Relaxed point defects in SbB4Br4 (P4/nnc)

Each is one defect in a periodic cell, named by the atoms that it adds and removes. Nearby atoms may have rearranged, and its site needn't be the most stable one. Unless it was free, the lattice is the bulk crystal's, which may come from another functional.

Br in place of one B atom (B31Br33Sb8, charge -2), loosely relaxed in r2SCAN+rVV10:
72
Lattice="-8.7405 -8.7405 0 8.7405 -8.7405 0 0 -8.7405 10.9232" pbc="T T T"
B -0.738 -16.195 0.487
B 7.612 -9.194 0.629
B 0.408 -1.355 0.709
B 0.397 -9.943 0.776
B -1.35 -9.225 0.778
B 1.137 -8.185 0.784
B -0.659 -7.461 0.784
Br -1.816 -14.623 1.033
Br 1.071 -11.68 1.339
Br 2.905 -7.54 1.34
Br -5.519 -7.209 1.33
Br -1.44 -5.759 1.32
Br -3.065 -9.931 1.386
Br 5.99 -9.826 1.502
Br 0.756 -3.047 1.646
Sb 0.846 -16.965 1.914
Sb -4.532 -13.2 2.726
Sb -0.105 -8.697 2.665
Sb 4.33 -13.329 2.927
Br -3.248 -16.221 4.032
Br -1.433 -12.089 3.959
Br -5.6 -10.207 4.116
Br 3.102 -10.328 4.217
Br 1.266 -5.663 4.202
Br 1.382 -14.489 4.332
Br 7.235 -11.956 4.288
Br -3.061 -7.448 4.382
B -3.93 -14.476 4.567
B -3.179 -12.745 4.559
B -4.922 -11.968 4.644
B -5.684 -13.723 4.654
B 4.88 -14.463 4.909
B 3.132 -13.787 4.887
B 5.537 -12.713 4.883
B 3.817 -12.054 4.85
B -3.183 -13.766 6.038
B -4.896 -14.425 6.094
B -3.834 -12.028 6.086
B -5.58 -12.69 6.157
B 3.833 -14.491 6.385
B 5.595 -13.719 6.376
B 3.09 -12.729 6.352
B 4.82 -11.99 6.365
Br -1.443 -14.525 6.606
Br -3.061 -10.314 6.624
Br -5.6 -16.166 6.705
Br 1.445 -20.675 6.771
Br -3.283 -18.946 6.873
Br 3.108 -16.239 6.91
Br 7.368 -14.314 6.938
Br 1.346 -12.017 6.889
Sb -4.3 -13.238 8.053
Sb -0.106 -17.407 8.346
Sb 4.335 -13.261 8.251
Sb 0.526 -8.745 8.403
Br 5.792 -16.675 9.208
Br -1.283 -11.72 9.502
Br -1.332 -20.397 9.63
Br -3.116 -16.279 9.634
Br 1.073 -23.022 9.653
Br 2.857 -18.629 9.659
Br 1.125 -14.441 9.712
Br -5.687 -19.342 10.044
B 7.536 -17.102 9.979
B 0.281 -24.716 10.085
B -0.496 -10.04 10.113
B -0.629 -18.669 10.212
B 1.13 -17.945 10.221
B -1.368 -16.933 10.22
B 0.404 -16.184 10.237
B 1.324 -9.756 10.267
Br 4.251 -21.516 10.904
